Relaxed structures: P63/mmc WSe2(0001) on P4/nmm PrOCl(001)

5 cells of WSe2(0001) on 3 of PrOCl(001), with [1-100] along [110]; the film is strained by +4.6% and +0.7% in the plane and −0.9% along its normal. The learned potential PET-MAD placed the film on the substrate, for up to three pairs of terminations. DFT then relaxed up to 6 Å on each side of the interface, with the rest of the substrate held and the rest of the film rigid, and the same atoms of each slab alone.

The interface (18 Cl, 18 O, 18 Pr, 40 Se and 20 W atoms), relaxed in r2SCAN+rVV10:
114
Lattice="4.0679 4.0679 0 -8.1358 4.0679 0 0 0 60.48" pbc="T T F"
Cl -6.102 4.07 7.814
Cl -2.034 4.07 7.814
Cl 2.034 4.07 7.814
Pr -4.064 2.033 9.238
Pr 0.004 2.033 9.238
Pr -4.064 6.101 9.238
O -2.03 2.034 10.465
O -8.13 4.069 10.468
O -4.062 4.069 10.468
O 0.006 4.069 10.468
O -6.097 6.102 10.465
O -2.03 6.102 10.465
Pr -6.101 4.069 11.688
Pr -2.033 4.069 11.688
Pr 2.035 4.069 11.688
Cl -4.068 2.034 13.062
Cl 0 2.034 13.062
Cl -4.068 6.102 13.062
Cl -6.102 4.068 14.81
Cl -2.034 4.068 14.81
Cl 2.034 4.068 14.81
Pr -4.068 2.034 16.139
Pr 0 2.034 16.139
Pr -4.068 6.102 16.139
O 0 0 17.338
O -2.034 2.034 17.338
O 2.034 2.034 17.338
O -4.068 4.068 17.338
O 0 4.068 17.338
O -2.034 6.102 17.338
Pr -6.102 4.068 18.537
Pr -2.034 4.068 18.537
Pr 2.034 4.068 18.537
Cl -4.068 2.034 19.866
Cl 0 2.034 19.866
Cl -4.068 6.102 19.866
Cl -6.102 4.068 21.613
Cl -2.034 4.068 21.613
Cl 2.034 4.068 21.613
Pr -4.066 2.035 22.94
Pr -0.001 2.031 22.94
Pr -4.067 6.101 22.941
O -2.034 2.033 24.144
O -4.068 4.066 24.141
O 0 4.067 24.132
O 4.068 4.067 24.14
O -6.102 6.101 24.134
O -2.034 6.101 24.135
Pr -6.102 4.067 25.339
Pr -2.03 4.07 25.337
Pr 2.031 4.063 25.337
Cl 0.029 2.059 26.715
Cl -4.067 6.1 26.716
Cl -0.029 6.073 26.72
Se -0.819 0.8 29.937
Se -3.241 3.265 29.943
Se 0.003 4.065 29.938
Se -5.701 5.69 29.937
Se -2.429 6.512 29.94
W -2.7 1.365 31.571
W 0.55 2.174 31.569
W -5.137 3.809 31.574
W -1.879 4.624 31.578
W -4.327 7.055 31.569
Se -0.813 0.807 33.203
Se -3.248 3.255 33.207
Se 0.006 4.064 33.206
Se -5.696 5.694 33.204
Se -2.437 6.511 33.207
Se -1.407 2.65 36.441
Se 1.847 3.463 36.441
Se -7.102 4.277 36.441
Se -3.848 5.09 36.441
Se -0.594 5.904 36.441
W 0.483 2.098 38.079
W -5.212 3.725 38.079
W -1.958 4.539 38.079
W 1.296 5.353 38.079
W -4.399 6.98 38.079
Se -1.409 2.65 39.717
Se 1.846 3.463 39.717
Se -7.104 4.277 39.717
Se -3.849 5.091 39.717
Se -0.595 5.904 39.717
Se 0.482 2.094 42.922
Se -5.213 3.721 42.922
Se -1.959 4.535 42.922
Se 1.295 5.348 42.922
Se -4.4 6.975 42.922
W -1.408 2.646 44.559
W 1.847 3.459 44.559
W -7.103 4.273 44.559
W -3.848 5.087 44.559
W -0.594 5.9 44.559
Se 0.483 2.093 46.195
Se -5.212 3.72 46.195
Se -1.958 4.534 46.195
Se 1.297 5.348 46.195
Se -4.398 6.975 46.195
Se -1.39 2.674 49.538
Se 1.864 3.488 49.538
Se -7.085 4.301 49.538
Se -3.831 5.115 49.538
Se -0.576 5.929 49.538
W 0.498 2.122 51.169
W -5.197 3.749 51.169
W -1.943 4.562 51.169
W 1.312 5.376 51.169
W -4.383 7.003 51.169
Se -1.389 2.674 52.804
Se 1.865 3.487 52.804
Se -7.085 4.301 52.804
Se -3.83 5.115 52.804
Se -0.576 5.928 52.804

The strained slab of P63/mmc WSe2(0001) alone (40 Se and 20 W atoms), relaxed in r2SCAN+rVV10:
60
Lattice="4.0679 4.0679 0 -8.1358 4.0679 0 0 0 35.84" pbc="T T F"
Se -0.808 0.821 6.479
Se -3.249 3.262 6.479
Se 0.005 4.075 6.479
Se -5.689 5.703 6.479
Se -2.436 6.516 6.479
W -2.696 1.374 8.113
W 0.558 2.187 8.113
W -5.137 3.814 8.113
W -1.883 4.628 8.113
W -4.323 7.069 8.113
Se -0.807 0.822 9.745
Se -3.249 3.262 9.745
Se 0.006 4.076 9.745
Se -5.689 5.703 9.745
Se -2.435 6.517 9.745
Se -1.362 2.7 12.97
Se 1.893 3.513 12.97
Se -7.057 4.327 12.97
Se -3.802 5.141 12.97
Se -0.548 5.954 12.97
W 0.528 2.148 14.608
W -5.167 3.776 14.608
W -1.912 4.589 14.608
W 1.342 5.403 14.608
W -4.353 7.03 14.608
Se -1.363 2.7 16.246
Se 1.892 3.514 16.246
Se -7.058 4.327 16.246
Se -3.803 5.141 16.246
Se -0.549 5.954 16.246
Se 0.528 2.144 19.451
Se -5.167 3.771 19.451
Se -1.913 4.585 19.451
Se 1.341 5.398 19.451
Se -4.354 7.026 19.451
W -1.362 2.696 21.087
W 1.893 3.51 21.087
W -7.057 4.323 21.087
W -3.802 5.137 21.087
W -0.548 5.95 21.087
Se 0.529 2.143 22.724
Se -5.166 3.771 22.724
Se -1.912 4.584 22.724
Se 1.342 5.398 22.724
Se -4.353 7.025 22.724
Se -1.344 2.725 26.067
Se 1.91 3.538 26.067
Se -7.039 4.352 26.067
Se -3.785 5.165 26.067
Se -0.531 5.979 26.067
W -2.711 1.359 27.699
W 0.544 2.172 27.699
W -5.151 3.799 27.699
W -1.897 4.613 27.699
W -4.338 7.053 27.699
Se -1.344 2.724 29.333
Se 1.911 3.538 29.333
Se -7.039 4.351 29.333
Se -3.784 5.165 29.333
Se -0.53 5.979 29.333
